Relaxed surfaces of SiMg2Pd5 (Pbam)

Miller indices refer to the conventional cell with roughly a = 5.5 Å, b = 10.7 Å, c = 4.0 Å. A slab's termination, or an adsorbate's site, needn't be the most stable one. Unless it was free, the lattice is the bulk crystal's, which may come from another functional.

A (001) slab (8 Mg, 20 Pd and 4 Si atoms), relaxed in RPBE with the first 16 atoms held:
32
Lattice="5.5369 0 0 0 10.729 0 0 0 20.5625" pbc="T T F"
Pd 2.768 0 5.943
Pd 0.47 2.321 5.862
Pd 3.238 3.044 5.862
Pd 0 5.365 5.943
Pd 2.299 7.685 5.862
Pd 5.067 8.408 5.862
Si 0 0 6.002
Si 2.768 5.365 6.002
Pd 4.557 1.066 7.991
Mg 1.873 1.547 7.991
Mg 4.642 3.818 7.991
Pd 1.788 4.299 7.991
Pd 3.748 6.43 7.991
Mg 0.895 6.911 7.991
Mg 3.664 9.182 7.991
Pd 0.98 9.663 7.991
Si 0 0 10.007
Si 2.768 5.365 10.007
Pd 2.768 0 10.08
Pd 0.487 2.485 10.101
Pd 3.255 2.88 10.101
Pd 0 5.365 10.08
Pd 2.282 7.849 10.101
Pd 5.05 8.244 10.101
Pd 4.568 1.064 12.01
Pd 1.799 4.3 12.01
Pd 3.737 6.429 12.01
Pd 0.969 9.665 12.01
Mg 1.86 1.527 12.28
Mg 4.628 3.837 12.28
Mg 0.908 6.892 12.28
Mg 3.677 9.202 12.28

A (001) slab with H added as an adsorbate (1 H, 8 Mg, 20 Pd and 4 Si atoms), relaxed in RPBE with the first 16 atoms held:
33
Lattice="5.5369 0 0 0 10.729 0 0 0 20.5625" pbc="T T F"
Pd 2.768 0 5.943
Pd 0.47 2.321 5.862
Pd 3.238 3.044 5.862
Pd 0 5.365 5.943
Pd 2.299 7.685 5.862
Pd 5.067 8.408 5.862
Si 0 0 6.002
Si 2.768 5.365 6.002
Pd 4.557 1.066 7.991
Mg 1.873 1.547 7.991
Mg 4.642 3.818 7.991
Pd 1.788 4.299 7.991
Pd 3.748 6.43 7.991
Mg 0.895 6.911 7.991
Mg 3.664 9.182 7.991
Pd 0.98 9.663 7.991
Si 0 0 10
Si 2.768 5.365 9.995
Pd 2.768 0 10.082
Pd 0.496 2.509 10.123
Pd 3.26 2.883 10.094
Pd 0 5.365 10.082
Pd 2.277 7.846 10.094
Pd 5.041 8.22 10.123
Pd 4.571 1.067 12.005
Pd 0.966 9.662 12.005
Pd 1.831 4.313 12.062
Pd 3.706 6.416 12.062
Mg 1.86 1.533 12.285
Mg 4.641 3.846 12.291
Mg 0.896 6.883 12.291
Mg 3.677 9.196 12.285
H 2.768 5.365 13.212

A (001) slab with H added as an adsorbate (1 H, 8 Mg, 20 Pd and 4 Si atoms), relaxed in RPBE with the first 16 atoms held:
33
Lattice="5.5369 0 0 0 10.729 0 0 0 20.5625" pbc="T T F"
Mg 1.832 1.532 5.801
Mg 4.601 3.833 5.801
Mg 0.936 6.896 5.801
Mg 3.705 9.197 5.801
Pd 4.544 1.072 6.031
Pd 1.775 4.292 6.031
Pd 3.761 6.437 6.031
Pd 0.993 9.657 6.031
Si 0 0 7.991
Pd 2.768 0 7.991
Pd 0.43 2.478 7.991
Pd 3.199 2.887 7.991
Pd 0 5.365 7.991
Si 2.768 5.365 7.991
Pd 2.338 7.842 7.991
Pd 5.106 8.251 7.991
Pd 1.776 4.309 9.999
Pd 1.007 9.641 9.993
Pd 4.595 1.035 10.063
Mg 1.926 1.606 10.115
Mg 4.651 3.79 10.138
Pd 3.728 6.432 10.057
Mg 0.834 6.932 10.12
Mg 3.649 9.171 10.113
Si 2.596 5.455 12.024
Si 0.192 10.698 12.029
Pd 2.688 0.06 12.137
Pd 0.069 5.301 12.218
Pd 2.255 7.788 12.2
Pd 5.035 8.441 12.217
Pd 0.492 2.312 12.287
Pd 3.247 3.214 12.322
H 4.909 3.672 12.905

A (001) slab with H added as an adsorbate (1 H, 8 Mg, 20 Pd and 4 Si atoms), relaxed in RPBE with the first 16 atoms held:
33
Lattice="5.5369 0 0 0 10.729 0 0 0 20.5625" pbc="T T F"
Pd 2.768 0 5.943
Pd 0.47 2.321 5.862
Pd 3.238 3.044 5.862
Pd 0 5.365 5.943
Pd 2.299 7.685 5.862
Pd 5.067 8.408 5.862
Si 0 0 6.002
Si 2.768 5.365 6.002
Pd 4.557 1.066 7.991
Mg 1.873 1.547 7.991
Mg 4.642 3.818 7.991
Pd 1.788 4.299 7.991
Pd 3.748 6.43 7.991
Mg 0.895 6.911 7.991
Mg 3.664 9.182 7.991
Pd 0.98 9.663 7.991
Si 0.053 0.005 10.005
Si 2.736 5.37 10.022
Pd 2.679 0.046 10.088
Pd 0.513 2.485 10.082
Pd 3.284 2.923 10.117
Pd 0.041 5.369 10.077
Pd 2.28 7.876 10.092
Pd 5.057 8.259 10.106
Pd 4.536 1.043 11.946
Pd 3.757 6.448 11.972
Pd 1.835 4.288 12.101
Pd 0.953 9.684 12.052
Mg 4.716 3.847 12.341
Mg 0.929 6.893 12.269
Mg 3.655 9.212 12.268
Mg 1.832 1.606 12.359
H 1.075 3.655 13.481
